Relaxed structures: Ga(010) on Y2O3(110) (bixbyite structure)

The metal film is strained to fit the substrate, and the learned potential PET-MAD placed it. DFT then relaxed the substrate's upper half and the film's two nearest planes, with the rest of the film rigid.

The strained film alone (48 Ga atoms), relaxed in r2SCAN+rVV10:
48
Lattice="-3.0551 8.641 0 -9.1652 0 0 0 0 35.7796" pbc="T T F"
Ga -8.563 7.66 20.515
Ga -9.868 5.359 20.638
Ga -6.027 6.6 20.644
Ga -8.489 1.017 20.711
Ga -6.905 3.464 20.706
Ga -3.256 6.345 20.71
Ga -1.782 1.768 22.023
Ga -4.455 2.515 21.951
Ga -2.383 4.345 22.533
Ga -6.948 8.579 22.544
Ga -5.091 4.997 22.59
Ga -7.836 5.688 22.628
Ga -10.592 7.403 22.598
Ga -4.185 7.938 22.615
Ga -6.601 1.228 22.674
Ga -8.854 3.231 22.656
Ga -3.553 0.26 25.043
Ga -6.486 2.075 25.043
Ga -8.9 2.42 25.043
Ga -2.667 4.235 25.043
Ga -5.081 4.58 25.043
Ga -8.014 6.395 25.043
Ga -10.427 6.74 25.043
Ga -4.195 8.555 25.043
Ga -8.136 0.26 26.468
Ga -1.903 2.075 26.468
Ga -4.317 2.42 26.468
Ga -7.25 4.235 26.468
Ga -9.663 4.58 26.468
Ga -3.431 6.395 26.468
Ga -5.845 6.74 26.468
Ga -8.777 8.555 26.468
Ga -8.396 0.994 28.825
Ga -1.644 1.34 28.825
Ga -4.577 3.155 28.825
Ga -6.99 3.5 28.825
Ga -9.923 5.315 28.825
Ga -3.171 5.66 28.825
Ga -6.104 7.475 28.825
Ga -8.518 7.821 28.825
Ga -3.813 0.994 30.25
Ga -6.226 1.34 30.25
Ga -9.159 3.155 30.25
Ga -2.408 3.5 30.25
Ga -5.34 5.315 30.25
Ga -7.754 5.66 30.25
Ga -10.687 7.475 30.25
Ga -3.935 7.821 30.25

The substrate's slab alone (48 O and 32 Y atoms), relaxed in r2SCAN+rVV10:
80
Lattice="-3.0551 8.641 0 -9.1652 0 0 0 0 35.7796" pbc="T T F"
O -3.92 4.39 5.5
O -6.877 6.312 5.565
O -9.703 2.735 5.732
Y -7.374 8.434 5.7
O -5.504 1.663 5.784
Y -7.662 2.129 5.909
Y -4.6 6.423 5.876
Y -1.822 4.477 6.059
O -2.401 6.682 6.081
O -5.33 8.623 6.123
Y -4.784 3.307 7.224
O -8.303 0.817 7.447
Y -1.335 1.385 7.526
O -7.094 3.423 7.501
O -8.297 7.821 7.515
Y -7.466 5.655 7.609
O -2.595 3.245 7.749
O -9.658 5.267 7.75
O -5.146 5.54 7.792
Y -10.524 7.386 7.859
O -2.322 0.101 9.156
O -5.114 2.201 9.238
Y -7.428 2.013 9.287
O -2.597 6.333 9.424
Y -4.58 0.002 9.524
O -9.64 2.306 9.548
Y -1.542 4.313 9.504
O -7.107 6.431 9.734
Y -4.792 6.62 9.735
O -9.907 8.563 9.817
Y -1.72 1.218 11.097
O -7.105 3.055 11.22
O -9.642 5.394 11.198
O -2.582 3.374 11.29
Y -4.781 2.96 11.364
O -5.115 5.175 11.445
Y -10.891 7.281 11.364
O -3.914 0.801 11.519
O -3.914 7.835 11.528
Y -7.44 5.261 11.607
O -6.969 0.005 12.915
O -0.727 1.928 12.999
Y -10.495 4.181 12.992
Y -4.579 6.478 13.232
O -6.837 6.801 13.151
Y -7.639 2.16 13.259
O -2.325 6.163 13.315
Y -4.775 0.134 13.5
O -5.383 2.386 13.469
O -8.311 4.314 13.556
O -2.221 3.514 14.943
O -5.26 5.106 14.928
Y -10.882 7.713 14.859
O -4.059 7.788 15.019
Y -1.328 1.354 15.082
Y -7.455 5.687 15.098
O -3.526 0.939 15.195
O -8.153 1.282 15.294
Y -4.383 3.077 15.313
O -8.685 7.569 15.273
O -8.488 4.413 16.672
Y -4.425 6.326 16.72
O -11.26 6.484 16.679
O -5.619 2.007 16.926
Y -1.558 4.298 17.004
O -6.601 6.588 17.041
Y -7.604 8.6 17.081
O -1.011 2.081 17.196
Y -7.832 2.284 17.328
O -3.815 4.218 17.33
Y -7.971 5.505 18.52
O -4.061 7.398 18.615
O -8.79 7.585 18.555
O -3.488 1.202 18.741
Y -4.816 2.936 18.69
Y -10.899 7.243 18.701
O -8.295 0.809 18.864
Y -1.322 0.805 18.897
O -6.807 3.684 18.932
O -10.125 5.14 18.953

The strained film alone (48 Ga atoms), relaxed in r2SCAN+rVV10:
48
Lattice="-3.0551 8.641 0 -9.1652 0 0 0 0 35.7796" pbc="T T F"
Ga -8.446 1.148 20.687
Ga -4.627 3.308 20.687
Ga -9.973 5.468 20.687
Ga -6.154 7.628 20.687
Ga -1.927 1.916 20.757
Ga -7.273 4.076 20.757
Ga -3.454 6.236 20.757
Ga -8.8 8.396 20.757
Ga -3.892 1.231 22.539
Ga -6.545 1.834 22.543
Ga -9.238 3.391 22.539
Ga -2.726 3.995 22.543
Ga -5.42 5.551 22.539
Ga -8.072 6.155 22.543
Ga -10.766 7.711 22.539
Ga -4.253 8.315 22.543
Ga -1.326 0.284 24.976
Ga -3.739 0.63 24.976
Ga -6.672 2.445 24.976
Ga -9.086 2.79 24.976
Ga -2.853 4.605 24.976
Ga -5.267 4.95 24.976
Ga -8.2 6.765 24.976
Ga -10.613 7.111 24.976
Ga -5.908 0.284 26.401
Ga -8.322 0.63 26.401
Ga -2.089 2.445 26.401
Ga -4.503 2.79 26.401
Ga -7.436 4.605 26.401
Ga -9.849 4.95 26.401
Ga -3.617 6.765 26.401
Ga -6.03 7.111 26.401
Ga -8.581 1.364 28.758
Ga -1.83 1.71 28.758
Ga -4.763 3.525 28.758
Ga -7.176 3.87 28.758
Ga -10.109 5.685 28.758
Ga -3.357 6.03 28.758
Ga -6.29 7.845 28.758
Ga -8.704 8.191 28.758
Ga -3.999 1.364 30.183
Ga -6.412 1.71 30.183
Ga -9.345 3.525 30.183
Ga -2.593 3.87 30.183
Ga -5.526 5.685 30.183
Ga -7.94 6.03 30.183
Ga -10.873 7.845 30.183
Ga -4.121 8.191 30.183
